Relaxed point defects in GaSbO3 (R-3)

Each is one defect in a periodic cell, named by the atoms that it adds and removes. Nearby atoms may have rearranged, and its site needn't be the most stable one. Unless it was free, the lattice is the bulk crystal's, which may come from another functional.

Ga in place of one O atom (Ga13O35Sb12, charge +1), loosely relaxed in r2SCAN+rVV10:
60
Lattice="5.0068 -8.672 0 -2.5034 -7.2266 6.7479 -7.5101 -1.4453 -6.7479" pbc="T T T"
Sb -2.573 -7.242 -5.429
Sb -5.107 -2.944 -5.447
O -4.294 -7.225 -4.454
O -4.155 -4.366 -4.451
O -4.18 -10.063 -4.386
O -1.703 -8.709 -4.432
O -6.643 -5.703 -4.395
O -6.769 -2.882 -4.403
Ga -0.054 -8.68 -3.422
Ga -2.499 -4.341 -3.379
Ga -2.537 -10.112 -3.317
Ga -5.032 -8.67 -3.318
Ga -5.004 -5.764 -3.343
Ga -7.512 -4.314 -3.31
O 1.658 -8.759 -2.386
O -0.857 -10.057 -2.271
O -0.746 -7.242 -2.291
O -8.394 -5.743 -2.256
O -3.366 -5.716 -2.272
O -0.884 -4.458 -2.311
O -3.234 -2.837 -2.331
O -3.297 -11.562 -2.206
O -5.914 -10.059 -2.208
O -3.383 -8.709 -2.238
O -5.761 -7.21 -2.223
O -5.862 -4.372 -2.233
Sb 2.434 -7.246 -1.389
Sb -5.049 -11.598 -1.285
Sb 0.052 -11.536 -1.326
Sb -7.485 -7.201 -1.296
Sb -2.474 -7.21 -1.319
Sb 0.035 -3.054 -1.239
Sb -2.498 -10.152 1.296
Sb -5.05 -5.732 1.277
Sb 0.123 -5.731 1.292
Sb 2.505 -10.093 1.357
O -1.697 -5.678 2.14
O -1.76 -14.469 2.227
O -4.172 -12.958 2.249
O -1.628 -11.636 2.245
O -6.728 -8.614 2.173
O -4.151 -7.317 2.181
O 0.867 -12.992 2.305
O 3.375 -11.58 2.322
O -4.188 -10.094 2.313
O 0.76 -10.115 2.298
O -1.661 -8.665 2.319
O 0.813 -7.252 2.386
Ga -2.457 -7.128 3.041
Ga -5.124 -8.68 3.191
Ga -2.533 -13.026 3.323
Ga 2.523 -12.985 3.352
Ga -0.002 -11.571 3.373
Ga -0.009 -8.705 3.42
O 1.725 -14.6 4.394
O -0.884 -12.983 4.407
O 1.627 -11.673 4.478
O -0.738 -10.157 4.501
O -0.982 -7.258 4.451
Ga -2.493 -7.416 5.969

Ga in place of one O atom (Ga13O35Sb12, charge +3), loosely relaxed in r2SCAN+rVV10:
60
Lattice="5.0068 -8.672 0 -2.5034 -7.2266 6.7479 -7.5101 -1.4453 -6.7479" pbc="T T T"
Sb -2.66 -7.167 -5.462
Sb -5.101 -2.973 -5.513
O -1.734 -8.679 -4.574
O -4.161 -4.358 -4.479
O -6.776 -2.847 -4.505
O -4.2 -9.988 -4.442
O -4.35 -7.2 -4.44
O -6.653 -5.694 -4.427
Ga -0.1 -8.65 -3.547
Ga -2.54 -10.07 -3.406
Ga -7.479 -4.252 -3.377
Ga -2.511 -4.298 -3.399
Ga -5.023 -8.642 -3.26
Ga -5.004 -5.738 -3.324
O 1.586 -8.737 -2.515
O -0.86 -10.026 -2.391
O -0.732 -7.21 -2.366
O -0.839 -4.404 -2.358
O -3.228 -2.767 -2.416
O -3.285 -11.524 -2.305
O -3.347 -8.674 -2.28
O -8.396 -5.692 -2.322
O -3.347 -5.671 -2.278
O -5.86 -4.326 -2.277
O -5.877 -10.043 -2.166
O -5.783 -7.171 -2.191
Sb 0.052 -11.466 -1.399
Sb -2.447 -7.185 -1.354
Sb -4.968 -11.581 -1.29
Sb 2.245 -7.372 -1.308
Sb -7.492 -7.084 -1.257
Sb 0.495 -3.821 -1.089
Sb 2.44 -9.984 1.304
Sb -5.004 -5.706 1.268
Sb -2.425 -10.062 1.374
Sb 0.086 -5.805 1.421
O -6.756 -8.572 2.007
O -1.734 -14.42 2.18
O -4.206 -12.921 2.218
O 3.393 -11.506 2.155
O -4.141 -7.295 2.174
O -1.749 -5.666 2.233
O -1.58 -11.623 2.263
O -4.187 -10.09 2.264
O 0.727 -10.07 2.311
O 0.778 -7.27 2.49
O 0.84 -13.143 2.571
O -1.764 -8.68 2.652
Ga -5.195 -8.667 3.035
Ga -2.564 -13.012 3.213
Ga -2.529 -7.055 3.171
Ga 2.609 -12.81 3.251
Ga 0.054 -11.558 3.36
Ga -0.007 -8.685 3.549
O 1.689 -11.639 4.446
O -0.982 -12.812 4.634
O -0.623 -10.204 4.587
O -0.98 -7.235 4.612
O 1.628 -15.096 4.82
Ga -2.466 -7.942 5.868

Ga in place of one O atom (Ga13O35Sb12, charge -1), loosely relaxed in r2SCAN+rVV10:
60
Lattice="5.0068 -8.672 0 -2.5034 -7.2266 6.7479 -7.5101 -1.4453 -6.7479" pbc="T T T"
Sb -2.539 -7.201 -5.364
Sb -4.964 -2.882 -5.356
O -4.176 -10.062 -4.396
O -1.658 -8.72 -4.445
O -4.247 -7.227 -4.373
O -6.625 -5.759 -4.407
O -4.12 -4.372 -4.366
O -6.711 -2.871 -4.433
Ga 0.009 -8.66 -3.373
Ga -7.493 -4.325 -3.377
Ga -2.513 -10.107 -3.349
Ga -5.03 -8.679 -3.28
Ga -5.004 -5.78 -3.291
Ga -2.475 -4.287 -3.258
O -3.28 -11.566 -2.267
O -0.87 -10.04 -2.255
O 1.615 -8.639 -2.279
O -0.781 -7.235 -2.281
O -8.393 -5.721 -2.315
O -5.868 -4.354 -2.258
O -5.918 -10.052 -2.195
O -3.374 -8.724 -2.229
O -5.817 -7.226 -2.184
O -3.373 -5.708 -2.183
O -0.827 -4.449 -2.216
O -3.212 -2.817 -2.191
Sb -5.03 -11.606 -1.34
Sb 0.019 -11.523 -1.297
Sb -7.616 -7.25 -1.339
Sb -2.471 -7.231 -1.279
Sb 0.379 -3.378 -1.003
Sb -5.133 -5.645 1.182
Sb -2.55 -10.123 1.315
Sb 2.497 -10.06 1.287
Sb 0.07 -5.815 1.316
O -4.219 -7.194 1.99
O 0.885 -12.87 2.091
O -1.808 -14.444 2.213
O -1.665 -11.622 2.218
O 3.434 -11.576 2.191
O -1.712 -5.749 2.188
O -4.18 -12.932 2.345
O -4.227 -10.1 2.338
O 0.745 -10.052 2.258
O -1.671 -8.621 2.259
O -6.609 -8.623 2.358
O 0.846 -7.267 2.411
Ga 2.523 -12.956 3.223
Ga -2.641 -7.171 3.156
Ga 0.015 -11.566 3.273
Ga -2.502 -13.014 3.375
Ga -0.06 -8.68 3.408
Ga -4.895 -8.563 3.413
O 1.698 -14.332 4.255
O -0.819 -12.97 4.327
O 1.676 -11.594 4.343
O -0.695 -10.177 4.437
O -1.042 -7.315 4.463
Sb 0.105 -14.431 5.435
Ga -3.226 -8.155 5.577

Ga in place of one O atom (Ga13O35Sb12, charge -3), loosely relaxed in r2SCAN+rVV10:
60
Lattice="5.0068 -8.672 0 -2.5034 -7.2266 6.7479 -7.5101 -1.4453 -6.7479" pbc="T T T"
O -4.172 -10.087 -4.463
O -1.653 -8.705 -4.495
O -6.675 -2.872 -4.484
O -4.231 -7.226 -4.425
O -6.647 -5.799 -4.421
O -4.108 -4.385 -4.414
Ga -2.501 -10.118 -3.423
Ga -5.033 -8.691 -3.359
Ga 0.004 -8.657 -3.385
Ga -5.001 -5.777 -3.353
Ga -7.484 -4.322 -3.428
Ga -2.443 -4.284 -3.254
O -3.255 -11.554 -2.291
O -0.893 -10.033 -2.264
O -3.374 -8.731 -2.3
O 1.591 -8.635 -2.258
O -0.812 -7.244 -2.292
O -8.367 -5.7 -2.307
O -5.874 -4.364 -2.294
O -5.879 -10.055 -2.221
O -5.758 -7.224 -2.206
O -3.38 -5.713 -2.217
O -0.803 -4.405 -2.234
O -3.249 -2.83 -2.21
Sb -4.99 -11.579 -1.332
Sb -0.006 -11.528 -1.32
Sb -7.549 -7.23 -1.35
Sb -2.506 -7.246 -1.309
Sb 2.628 -7.253 -1.231
Ga -0.883 -1.057 -1.134
Sb 0.398 -3.244 -0.763
Sb 2.44 -10.097 1.242
Sb 0 -5.812 1.233
Sb -5.12 -5.627 1.232
Sb -5.025 -14.404 1.342
Sb -7.434 -10.152 1.251
Sb -2.522 -10.13 1.337
O -4.213 -7.173 2.053
O -1.802 -14.418 2.242
O 0.88 -12.863 2.16
O -1.644 -11.657 2.201
O 3.396 -11.556 2.238
O -1.74 -5.748 2.212
O -4.16 -12.935 2.33
O -4.221 -10.086 2.329
O 0.715 -10.073 2.308
O -1.679 -8.612 2.275
O -6.636 -8.615 2.363
O 0.839 -7.264 2.386
Ga 2.523 -12.956 3.274
Ga -2.617 -7.187 3.258
Ga -2.493 -12.981 3.439
Ga -0.007 -11.559 3.362
Ga -0.057 -8.689 3.429
Ga -4.945 -8.557 3.384
O 1.72 -14.338 4.324
O -0.803 -13.002 4.387
O 1.685 -11.591 4.412
O -0.751 -10.177 4.447
O -0.949 -7.264 4.45

Ga in place of one O atom (Ga13O35Sb12, charge +2, atomic moments summing to 0.5 μB), loosely relaxed in r2SCAN+rVV10:
60
Lattice="5.0068 -8.672 0 -2.5034 -7.2266 6.7479 -7.5101 -1.4453 -6.7479" pbc="T T T"
Sb -5.137 -2.984 -5.469
Sb -2.602 -7.199 -5.421
O -1.728 -8.702 -4.485
O -4.149 -4.36 -4.465
O -4.201 -10.047 -4.387
O -4.316 -7.217 -4.438
O -6.632 -5.685 -4.414
O -6.802 -2.876 -4.446
Ga -0.08 -8.67 -3.478
Ga -2.499 -4.321 -3.37
Ga -2.546 -10.1 -3.341
Ga -5.029 -8.667 -3.284
Ga -4.998 -5.747 -3.332
Ga -7.516 -4.297 -3.326
O 1.649 -8.773 -2.47
O -3.229 -2.796 -2.382
O -0.852 -10.054 -2.335
O -0.743 -7.244 -2.314
O -8.385 -5.737 -2.277
O -3.359 -5.693 -2.261
O -0.861 -4.442 -2.293
O -5.86 -4.349 -2.256
O -3.292 -11.552 -2.222
O -5.911 -10.055 -2.164
O -3.371 -8.699 -2.242
O -5.762 -7.192 -2.207
Sb 0.061 -11.507 -1.361
Sb 2.393 -7.297 -1.411
Sb -5.024 -11.607 -1.274
Sb -7.469 -7.162 -1.286
Sb -2.463 -7.203 -1.326
Sb 0.143 -3.236 -1.129
Sb -2.467 -10.136 1.327
Sb 0.159 -5.76 1.327
Sb -5.048 -5.712 1.251
Sb 2.467 -10.078 1.372
O -6.766 -8.606 2.06
O -4.144 -7.312 2.14
O -1.681 -5.662 2.131
O -1.762 -14.461 2.195
O 0.873 -13.024 2.343
O -4.178 -12.938 2.266
O -1.619 -11.639 2.261
O 3.366 -11.571 2.301
O -4.163 -10.092 2.33
O 0.735 -10.106 2.342
O 0.798 -7.26 2.441
O -1.702 -8.696 2.469
Ga -2.457 -7.087 3.01
Ga -5.184 -8.676 3.065
Ga -2.53 -13.032 3.307
Ga 2.537 -12.968 3.353
Ga 0.012 -11.591 3.381
Ga -0.011 -8.709 3.495
O 1.733 -14.683 4.449
O -0.895 -12.985 4.428
O 1.638 -11.683 4.489
O -0.994 -7.251 4.498
O -0.719 -10.202 4.568
Ga -2.449 -7.458 5.982

Ga in place of one O atom (Ga13O35Sb12, charge +4, atomic moments summing to 0.7 μB), loosely relaxed in r2SCAN+rVV10:
60
Lattice="5.0068 -8.672 0 -2.5034 -7.2266 6.7479 -7.5101 -1.4453 -6.7479" pbc="T T T"
Sb -2.69 -7.189 -5.496
Sb -5.166 -2.944 -5.511
O -1.745 -8.699 -4.612
O -4.189 -4.349 -4.573
O -4.368 -7.208 -4.468
O -6.824 -2.849 -4.504
O -4.206 -9.99 -4.427
O -6.677 -5.694 -4.416
Ga -0.118 -8.647 -3.582
Ga -2.516 -4.297 -3.472
Ga -2.551 -10.057 -3.377
Ga -5.005 -5.735 -3.371
Ga -5.028 -8.637 -3.26
Ga -7.481 -4.249 -3.349
O 1.567 -8.74 -2.548
O -3.236 -2.777 -2.483
O -0.853 -10.027 -2.424
O -0.742 -7.207 -2.416
O -3.354 -5.652 -2.35
O -0.853 -4.443 -2.41
O -3.278 -11.516 -2.282
O -3.355 -8.656 -2.282
O -8.388 -5.67 -2.266
O -5.842 -4.323 -2.303
O -5.883 -10.035 -2.153
O -5.754 -7.148 -2.195
Sb 0.069 -11.461 -1.44
Sb -2.452 -7.144 -1.403
Sb -4.959 -11.554 -1.269
Sb 2.185 -7.437 -1.271
Sb -7.413 -7.017 -1.218
Sb 0.498 -3.965 -1.129
Sb 2.477 -10.009 1.336
Sb -4.97 -5.681 1.295
Sb -2.392 -10.059 1.373
Sb 0.046 -5.806 1.455
O -6.765 -8.572 1.958
O -1.732 -14.426 2.146
O -4.224 -12.921 2.137
O 3.384 -11.535 2.191
O -4.172 -10.081 2.229
O -4.139 -7.296 2.187
O -1.556 -11.634 2.265
O 0.749 -10.09 2.307
O -1.762 -5.672 2.327
O 0.761 -7.266 2.518
O 0.837 -13.18 2.679
O -1.739 -8.672 2.665
Ga -5.204 -8.676 2.99
Ga -2.595 -13.028 3.134
Ga -2.542 -7.091 3.192
Ga 2.609 -12.803 3.316
Ga 0.067 -11.556 3.381
Ga 0.009 -8.704 3.556
O 1.687 -11.616 4.486
O -0.668 -10.206 4.593
O -0.994 -12.82 4.677
O -0.944 -7.212 4.678
O 1.613 -15.249 4.898
Ga -2.253 -7.661 6.009

Ga in place of one O atom (Ga13O35Sb12, charge -2, atomic moments summing to 0.5 μB), loosely relaxed in r2SCAN+rVV10:
60
Lattice="5.0068 -8.672 0 -2.5034 -7.2266 6.7479 -7.5101 -1.4453 -6.7479" pbc="T T T"
Sb -2.521 -7.181 -5.385
O -1.65 -8.713 -4.48
O -6.691 -2.879 -4.473
O -4.171 -10.082 -4.444
O -4.235 -7.225 -4.412
O -6.638 -5.784 -4.419
O -4.111 -4.379 -4.395
Ga -2.503 -10.115 -3.402
Ga 0.005 -8.655 -3.38
Ga -7.489 -4.328 -3.408
Ga -5.029 -8.689 -3.339
Ga -5 -5.78 -3.33
Ga -2.457 -4.281 -3.258
O -3.261 -11.558 -2.291
O -0.879 -10.042 -2.275
O -3.373 -8.73 -2.281
O 1.596 -8.639 -2.27
O -0.8 -7.239 -2.285
O -8.376 -5.707 -2.306
O -5.87 -4.361 -2.284
O -5.891 -10.05 -2.212
O -5.777 -7.227 -2.209
O -3.375 -5.709 -2.208
O -0.81 -4.419 -2.226
O -3.234 -2.821 -2.208
Sb -4.998 -11.583 -1.34
Sb 0.004 -11.528 -1.315
Sb -7.568 -7.235 -1.349
Sb -2.497 -7.242 -1.303
Sb 2.614 -7.243 -1.261
Ga -0.85 -1.016 -1.141
Sb 0.345 -3.305 -0.885
Sb -5.12 -5.631 1.216
Sb -7.444 -10.123 1.326
Sb -2.527 -10.126 1.329
Sb 2.457 -10.091 1.26
Sb 0.024 -5.817 1.275
O -4.215 -7.178 2.04
O 0.88 -12.864 2.144
O -1.804 -14.428 2.231
O -1.653 -11.64 2.219
O 3.411 -11.57 2.219
O -1.732 -5.75 2.212
O -4.164 -12.929 2.341
O -4.223 -10.09 2.331
O 0.725 -10.066 2.297
O -1.677 -8.614 2.275
O -6.619 -8.615 2.35
O 0.844 -7.273 2.382
Ga -2.623 -7.179 3.234
Ga 2.52 -12.957 3.263
Ga 0.002 -11.56 3.339
Ga -2.493 -12.997 3.416
Ga -0.058 -8.685 3.424
Ga -4.919 -8.553 3.391
O 1.715 -14.332 4.316
O -0.812 -12.988 4.371
O 1.683 -11.589 4.392
O -0.972 -7.277 4.449
O -0.736 -10.174 4.451

Ga in place of one O atom (Ga13O35Sb12, charge -4, atomic moments summing to 0.5 μB), loosely relaxed in r2SCAN+rVV10:
60
Lattice="5.0068 -8.672 0 -2.5034 -7.2266 6.7479 -7.5101 -1.4453 -6.7479" pbc="T T T"
O -4.182 -10.088 -4.472
O -1.658 -8.71 -4.501
O -4.256 -7.239 -4.466
O -6.677 -2.881 -4.498
O -6.677 -5.811 -4.419
O -4.13 -4.37 -4.439
Ga -2.491 -10.133 -3.441
Ga -5.031 -8.688 -3.361
Ga 0.014 -8.666 -3.397
Ga -5.006 -5.772 -3.398
Ga -7.491 -4.32 -3.428
Ga -2.462 -4.302 -3.305
O -3.268 -11.56 -2.318
O -0.901 -10.044 -2.266
O -3.371 -8.739 -2.318
O -0.813 -7.275 -2.305
O -3.411 -5.751 -2.264
O -8.377 -5.7 -2.303
O -0.907 -4.485 -2.289
O -5.88 -4.382 -2.304
O -5.857 -10.053 -2.214
O 1.599 -8.633 -2.234
O -5.76 -7.232 -2.228
O -3.259 -2.851 -2.21
Sb -4.987 -11.568 -1.289
Sb -0.013 -11.546 -1.332
Sb -7.51 -7.189 -1.281
Sb -2.51 -7.241 -1.335
Sb 2.612 -7.244 -1.222
Ga -0.822 -1.061 -1.102
Sb 0.672 -3.185 -0.557
Sb -7.461 -10.153 1.104
Sb 2.427 -10.099 1.247
Sb -0.021 -5.834 1.25
Sb -5.112 -5.623 1.233
Sb -5.047 -14.448 1.283
Sb -2.515 -10.111 1.325
O -4.202 -7.155 2.089
O -4.182 -12.976 2.242
O 0.87 -12.849 2.19
O -1.643 -11.628 2.21
O 3.388 -11.569 2.213
O -1.757 -5.739 2.229
O -1.784 -14.394 2.264
O -4.216 -10.065 2.306
O 0.717 -10.067 2.341
O -1.674 -8.6 2.306
O -6.614 -8.577 2.386
O 0.849 -7.285 2.361
Ga 2.521 -12.947 3.3
Ga -2.613 -7.188 3.3
Ga -2.525 -12.97 3.443
Ga -0.025 -11.554 3.393
Ga -4.97 -8.57 3.371
Ga -0.053 -8.671 3.458
O 1.705 -14.321 4.343
O -0.82 -12.994 4.4
O 1.684 -11.578 4.427
O -0.727 -10.158 4.483
O -0.912 -7.224 4.459

Sb in place of one O atom (Ga12O35Sb13, charge +1), loosely relaxed in r2SCAN+rVV10:
60
Lattice="5.0068 -8.672 0 -2.5034 -7.2266 6.7479 -7.5101 -1.4453 -6.7479" pbc="T T T"
Sb -2.595 -7.227 -5.368
Sb -5.021 -2.938 -5.371
O -4.178 -10.047 -4.389
O -1.693 -8.727 -4.447
O -4.3 -7.243 -4.368
O -6.618 -5.741 -4.407
O -4.137 -4.379 -4.353
O -6.732 -2.891 -4.398
Ga -0.036 -8.678 -3.408
Ga -2.521 -10.123 -3.325
Ga -5.008 -5.784 -3.271
Ga -7.496 -4.335 -3.34
Ga -5.033 -8.691 -3.232
Ga -2.502 -4.32 -3.248
O 1.644 -8.658 -2.365
O -3.309 -11.591 -2.255
O -0.754 -7.239 -2.317
O -8.413 -5.77 -2.335
O -5.943 -10.102 -2.221
O -0.87 -10.047 -2.249
O -3.377 -8.737 -2.211
O -5.832 -7.237 -2.152
O -3.37 -5.733 -2.18
O -0.817 -4.49 -2.242
O -5.884 -4.386 -2.212
O -3.239 -2.829 -2.208
Sb -5.071 -11.666 -1.361
Sb 0.003 -11.535 -1.286
Sb -7.614 -7.241 -1.321
Sb -2.438 -7.247 -1.293
Sb 0.534 -3.609 -1.084
Sb -5.115 -5.77 1.164
Sb -2.61 -10.125 1.28
Sb 2.566 -10.055 1.299
Sb 0.161 -5.816 1.32
O 0.869 -12.949 2.044
O -1.682 -11.634 2.137
O 0.773 -10.07 2.139
O -4.2 -7.318 2.082
O -1.676 -5.712 2.08
O -1.789 -14.468 2.185
O 3.433 -11.589 2.192
O -1.681 -8.641 2.243
O -4.215 -12.934 2.305
O -6.671 -8.631 2.287
O -4.195 -10.09 2.441
O 0.812 -7.26 2.48
Ga -2.542 -7.115 2.97
Ga 0.023 -11.586 3.122
Ga 2.525 -12.961 3.188
Ga -2.546 -13.032 3.271
Ga -0.034 -8.731 3.35
Ga -5.041 -8.63 3.358
O 1.695 -14.406 4.154
O -0.866 -12.919 4.289
O 1.632 -11.645 4.284
O -0.677 -10.229 4.319
O -1.113 -7.372 4.463
Sb 0.054 -14.366 5.274
Sb -2.875 -8.109 5.673

Sb in place of one O atom (Ga12O35Sb13, charge +3), loosely relaxed in r2SCAN+rVV10:
60
Lattice="5.0068 -8.672 0 -2.5034 -7.2266 6.7479 -7.5101 -1.4453 -6.7479" pbc="T T T"
Sb -5.133 -3.019 -5.5
Sb -2.648 -7.176 -5.435
O -1.765 -8.672 -4.495
O -4.142 -4.376 -4.509
O -6.807 -2.855 -4.497
O -4.215 -10.016 -4.387
O -4.354 -7.223 -4.433
O -6.632 -5.689 -4.411
Ga -0.11 -8.66 -3.558
Ga -7.48 -4.267 -3.357
Ga -2.476 -4.302 -3.416
Ga -2.552 -10.079 -3.347
Ga -4.982 -5.745 -3.326
Ga -5.027 -8.661 -3.223
O 1.586 -8.797 -2.595
O -3.22 -2.771 -2.478
O -0.846 -10.051 -2.394
O -0.836 -4.368 -2.351
O -3.276 -11.547 -2.259
O -0.708 -7.235 -2.315
O -8.385 -5.708 -2.314
O -3.331 -5.666 -2.284
O -5.839 -4.327 -2.282
O -3.353 -8.683 -2.227
O -5.724 -7.163 -2.16
O -5.87 -10.076 -2.119
Sb 0.096 -11.473 -1.413
Sb 2.209 -7.393 -1.414
Sb -4.973 -11.631 -1.261
Sb -2.442 -7.174 -1.332
Sb -7.406 -7.007 -1.211
Sb 0.211 -3.359 -1.043
Sb -5.081 -5.629 1.206
Sb -2.376 -10.091 1.37
Sb 2.401 -10.004 1.373
Sb 0.17 -5.81 1.396
O -6.796 -8.602 1.944
O -4.208 -7.299 1.99
O -1.783 -14.43 2.15
O 3.394 -11.515 2.185
O -4.172 -10.096 2.2
O -1.689 -5.677 2.203
O -4.18 -12.938 2.251
O -1.572 -11.64 2.275
O 0.698 -10.091 2.378
O 0.884 -13.109 2.46
O 0.764 -7.27 2.567
O -1.772 -8.698 2.698
Ga -5.211 -8.685 2.933
Ga -2.606 -7.082 2.936
Ga 2.613 -12.857 3.242
Ga -2.536 -13.015 3.288
Ga 0.034 -11.609 3.44
Ga -0.014 -8.712 3.616
O -0.911 -12.993 4.46
O 1.696 -11.691 4.458
O -3.387 -6.445 4.579
O -0.655 -10.238 4.659
O -0.888 -7.229 4.733
Sb -2.411 -7.545 6.071

Sb in place of one O atom (Ga12O35Sb13, charge +5), loosely relaxed in r2SCAN+rVV10:
60
Lattice="5.0068 -8.672 0 -2.5034 -7.2266 6.7479 -7.5101 -1.4453 -6.7479" pbc="T T T"
O -1.967 -8.75 -5.608
O -6.734 -2.844 -4.685
O -4.24 -10.076 -4.603
O -4.423 -7.231 -4.624
O -4.099 -4.42 -4.592
O -6.688 -5.735 -4.486
Ga -2.583 -10.147 -3.549
Ga 0.075 -8.681 -3.507
Ga -7.466 -4.271 -3.495
Ga -5.053 -8.669 -3.411
Ga -5.005 -5.78 -3.434
Ga -2.498 -4.341 -3.419
O -0.898 -10.029 -2.615
O -3.302 -8.664 -2.612
O -0.812 -7.282 -2.606
O -3.228 -11.524 -2.408
O 1.606 -8.81 -2.362
O -3.355 -5.73 -2.402
O -0.858 -4.555 -2.394
O -5.837 -4.33 -2.416
O -3.264 -2.832 -2.431
O -5.702 -7.188 -2.284
O -5.824 -10.03 -2.187
O -8.331 -5.599 -2.247
Sb -0.027 -11.459 -1.498
Sb -2.477 -7.255 -1.521
Sb -4.85 -11.517 -1.299
Sb -7.242 -6.827 -1.154
Sb 2.093 -7.387 -1.128
Sb 0.451 -3.996 -1.08
Sb -5.392 -14.097 0.95
Sb -7.441 -10.199 1.161
Sb 2.309 -10.139 1.286
Sb -4.862 -5.738 1.38
Sb -2.323 -9.967 1.541
Sb -0.059 -5.862 1.487
O -6.667 -8.559 2.014
O -4.228 -12.954 2.06
O -1.65 -14.469 2.198
O 3.366 -11.575 2.15
O -1.566 -11.629 2.327
O -4.132 -10.112 2.311
O 0.65 -10.098 2.369
O -4.086 -7.292 2.4
O -1.782 -5.702 2.469
O 0.668 -7.306 2.575
O 0.847 -13.144 2.711
Ga -2.623 -13.053 3.048
O -1.781 -8.66 2.999
Ga -5.13 -8.719 3.116
Ga 2.622 -12.79 3.396
Ga 0.053 -11.58 3.461
Ga -2.548 -7.04 3.474
Ga 0.018 -8.756 3.674
O 1.72 -11.565 4.512
O -0.637 -10.259 4.719
O -0.991 -12.849 4.791
O 1.56 -14.913 5.059
O -0.994 -7.006 5.077
Sb -2.408 -7.303 6.557

Sb in place of one O atom (Ga12O35Sb13, charge -1), loosely relaxed in r2SCAN+rVV10:
60
Lattice="5.0068 -8.672 0 -2.5034 -7.2266 6.7479 -7.5101 -1.4453 -6.7479" pbc="T T T"
O -4.173 -10.091 -4.494
O -1.638 -8.718 -4.519
O -4.228 -7.217 -4.496
O -6.656 -5.791 -4.464
O -6.689 -2.89 -4.495
O -4.114 -4.364 -4.442
Ga -7.508 -4.329 -3.45
Ga -2.518 -10.122 -3.447
Ga -5.003 -8.683 -3.401
Ga -0.023 -8.658 -3.381
Ga -4.994 -5.775 -3.398
Ga -2.504 -4.299 -3.266
O -3.26 -11.559 -2.328
O -0.905 -10.051 -2.295
O -3.363 -8.728 -2.34
O -5.711 -7.212 -2.279
O -0.815 -7.233 -2.315
O -8.383 -5.677 -2.33
O -3.38 -5.728 -2.26
O -5.901 -4.404 -2.314
O -5.851 -10.034 -2.235
O 1.561 -8.609 -2.244
O -0.857 -4.484 -2.215
O -3.346 -2.887 -2.189
Sb -4.978 -11.574 -1.358
Sb -7.463 -7.142 -1.371
Sb -0.098 -11.564 -1.305
Sb -2.519 -7.253 -1.337
Sb 0.388 -3.5 -0.978
Sb -0.669 -1.031 -1.002
Sb -5.005 -14.414 1.303
Sb -7.437 -10.063 1.342
Sb 2.378 -10.091 1.255
Sb -0.009 -5.86 1.319
Sb -5.029 -5.778 1.318
Sb -2.564 -10.065 1.404
O -1.77 -14.435 2.239
O 0.84 -12.901 2.192
O 3.376 -11.576 2.178
O -1.791 -5.734 2.19
O -4.178 -12.911 2.289
O -1.684 -11.604 2.26
O 0.68 -10.076 2.336
O -4.171 -7.263 2.313
O 0.908 -7.335 2.25
O -6.603 -8.599 2.371
O -1.671 -8.597 2.366
O -4.206 -10.047 2.492
Ga -2.537 -13.009 3.344
Ga 2.508 -12.934 3.277
Ga -0.012 -11.549 3.33
Ga -2.505 -7.13 3.349
Ga -0.005 -8.67 3.439
Ga -4.987 -8.604 3.579
O -0.737 -7.1 4.29
O 1.681 -14.296 4.368
O -0.892 -12.922 4.421
O 1.664 -11.587 4.404
O -0.695 -10.164 4.497
Sb 0.027 -14.374 5.444

Sb in place of one O atom (Ga12O35Sb13, charge -3), loosely relaxed in r2SCAN+rVV10:
60
Lattice="5.0068 -8.672 0 -2.5034 -7.2266 6.7479 -7.5101 -1.4453 -6.7479" pbc="T T T"
O -4.194 -10.115 -4.474
O -1.691 -8.682 -4.499
O -4.25 -7.228 -4.52
O -6.69 -2.918 -4.473
O -6.709 -5.838 -4.436
O -4.122 -4.371 -4.446
Ga -2.507 -10.146 -3.47
Ga -5.014 -8.684 -3.415
Ga -0.045 -8.66 -3.431
Ga -4.998 -5.767 -3.439
Ga -7.508 -4.339 -3.433
Ga -2.486 -4.315 -3.3
O -3.26 -11.565 -2.309
O -0.914 -10.042 -2.272
O -3.37 -8.744 -2.345
O 1.617 -8.676 -2.269
O -0.792 -7.271 -2.302
O -5.708 -7.222 -2.285
O -8.395 -5.688 -2.303
O -3.401 -5.749 -2.273
O -0.916 -4.484 -2.273
O -5.89 -4.412 -2.3
O -3.297 -2.828 -2.25
O -5.843 -10.047 -2.238
Sb -0.045 -11.551 -1.352
Sb -2.517 -7.251 -1.365
Sb -4.978 -11.563 -1.33
Sb -7.44 -7.154 -1.31
Sb 2.513 -7.2 -1.287
Sb 0.651 -3.37 -0.623
Sb -7.596 -10.253 1.002
Sb 2.414 -10.116 1.201
Sb -5.041 -14.431 1.251
Sb -0.078 -5.878 1.289
Sb -5.037 -5.764 1.35
Sb -2.528 -10.047 1.406
O -4.176 -12.956 2.226
O 0.833 -12.888 2.218
O -1.669 -11.599 2.236
O 3.361 -11.581 2.201
O 0.91 -7.341 2.227
O -1.83 -5.751 2.234
O -1.762 -14.38 2.274
O 0.687 -10.084 2.331
O -6.71 -8.519 2.269
O -4.154 -7.258 2.347
O -4.205 -10.022 2.422
O -1.686 -8.583 2.407
Ga 2.503 -12.929 3.305
Ga -5.185 -8.627 3.29
Ga -2.564 -12.959 3.408
Ga -0.034 -11.533 3.37
Ga 0.009 -8.68 3.434
Ga -2.519 -7.163 3.47
O -0.688 -7.085 4.266
O 1.667 -14.286 4.384
O -0.867 -12.962 4.428
O 1.656 -11.573 4.428
O -0.723 -10.15 4.495
Sb -2.814 -8.014 6.065
